Relaxed surfaces of BaMgCdTe3 (Cmcm)

Miller indices refer to the conventional cell with roughly a = 4.5 Å, b = 14.5 Å, c = 11.3 Å. A slab's termination, or an adsorbate's site, needn't be the most stable one. Unless it was free, the lattice is the bulk crystal's, which may come from another functional.

A (130) slab (8 Ba, 8 Cd, 8 Mg and 24 Te atoms), relaxed in r2SCAN:
48
Lattice="10.1693 0 0 0 11.5168 0 0 0 28.7226" pbc="T T F"
Cd 5.893 8.638 8.146
Te 3.153 8.638 8.33
Ba 9.828 8.638 8.675
Te 7.068 6.349 9.016
Te 7.068 10.926 9.016
Te 1.191 0.479 9.673
Te 1.191 5.279 9.673
Mg 4.213 0.076 9.759
Te 5.09 2.879 9.817
Mg 4.213 5.683 9.759
Ba 8.672 2.879 10.121
Cd 2.344 2.879 10.453
Cd 3.001 8.638 11.152
Ba 6.878 8.638 11.921
Te 0.252 8.638 11.961
Te 4.109 6.411 12.507
Te 4.109 10.864 12.507
Mg 1.101 0.012 12.615
Mg 1.101 5.747 12.615
Te 8.296 0.573 12.944
Te 8.296 5.185 12.944
Te 2.038 2.879 13.347
Ba 5.552 2.879 13.37
Cd 9.459 2.879 13.963
Cd 10.085 8.638 14.76
Ba 3.822 8.638 15.353
Te 7.337 8.638 15.375
Te 1.079 6.332 15.778
Te 1.079 10.943 15.778
Mg 8.273 5.77 16.108
Mg 8.273 11.505 16.108
Te 5.265 0.653 16.216
Te 5.265 5.106 16.216
Ba 2.496 2.879 16.802
Te 9.122 2.879 16.761
Cd 6.374 2.879 17.571
Cd 7.031 8.638 18.269
Ba 0.703 8.638 18.602
Te 4.284 8.638 18.905
Mg 5.162 5.834 18.964
Te 8.184 6.237 19.05
Te 8.184 11.038 19.05
Mg 5.162 11.441 18.964
Te 2.306 0.591 19.707
Te 2.306 5.168 19.707
Ba 9.716 2.879 20.047
Te 6.222 2.879 20.393
Cd 3.481 2.879 20.577

A (011) slab (6 Ba, 6 Cd, 6 Mg and 18 Te atoms), relaxed in r2SCAN:
36
Lattice="4.5241 0 0 0 19.0285 0 0 0 30.0552" pbc="T T F"
Te 2.262 5.677 8.347
Cd 0 4.052 8.476
Te 0 1.315 8.662
Te 2.262 10.061 9.647
Mg 2.262 2.073 10.199
Ba 0 7.346 10.51
Mg 0 11.962 10.52
Te 2.262 13.864 10.573
Ba 0 16.24 10.949
Te 0 3.812 11.981
Te 2.262 18.685 12.039
Cd 2.262 9.982 12.412
Cd 0 1.183 12.79
Te 2.262 7.349 13.376
Te 0 11.351 13.459
Te 0 16.058 14.447
Ba 2.262 3.836 14.738
Mg 0 8.573 15.028
Mg 2.262 18.087 15.028
Ba 2.262 13.31 15.317
Te 0 1.088 15.608
Te 0 5.795 16.596
Te 2.262 9.797 16.679
Cd 0 15.963 17.265
Cd 2.262 7.164 17.643
Te 2.262 17.49 18.016
Te 0 13.334 18.074
Ba 0 0.906 19.106
Te 2.262 3.282 19.483
Mg 0 5.184 19.535
Ba 0 9.8 19.545
Mg 2.262 15.072 19.856
Te 2.262 7.085 20.409
Te 0 15.831 21.394
Cd 0 13.094 21.579
Te 2.262 11.469 21.708

A (132) slab (8 Ba, 8 Cd, 8 Mg and 24 Te atoms), relaxed in r2SCAN with the first 24 atoms held:
48
Lattice="10.1693 0 0 -4.1312 13.3434 0 0 0 29.1454" pbc="T T F"
Te 0.936 12.001 12.389
Te -0.021 7.912 12.521
Ba 4.456 11.943 12.489
Cd -1.819 11.714 12.879
Te 1.133 0.886 13.126
Mg 4.131 1.567 13.119
Te 7.129 2.248 13.111
Mg 7.15 8.238 13.119
Cd 5.95 4.762 13.358
Ba -0.325 4.534 13.748
Te 4.152 8.565 13.716
Te 3.195 4.476 13.849
Te -2.083 10.3 15.297
Te 7.129 6.21 15.429
Ba 1.437 10.241 15.397
Cd 5.331 10.013 15.787
Te 4.11 0.546 16.019
Mg 4.131 6.537 16.027
Te 4.152 12.527 16.035
Mg -3.019 13.209 16.027
Cd 2.931 3.061 16.266
Te 1.133 6.864 16.624
Ba 6.826 2.833 16.656
Te 0.176 2.774 16.757
Te -0.204 11.219 8.154
Te 8.305 0.054 9.297
Cd 1.443 12.959 9.439
Ba 1.627 0.172 9.611
Te -0.171 3.852 10.048
Te 4.428 2.273 10.115
Mg 7.434 2.444 10.366
Ba 2.923 5.32 10.598
Mg -0.362 10.079 10.634
Cd -1.311 6.246 10.651
Te 6.995 10.226 10.944
Te 6.143 6.359 10.977
Te 4.287 4.55 18.202
Te 5.138 8.416 18.168
Mg 1.474 4.697 18.511
Cd 2.423 8.529 18.494
Ba -1.811 9.455 18.548
Mg 3.848 12.332 18.78
Te -3.316 12.502 19.031
Te 1.284 10.923 19.097
Ba 3.617 1.26 19.534
Cd -0.331 1.817 19.706
Te 7.108 1.377 19.849
Te 1.316 3.556 20.992
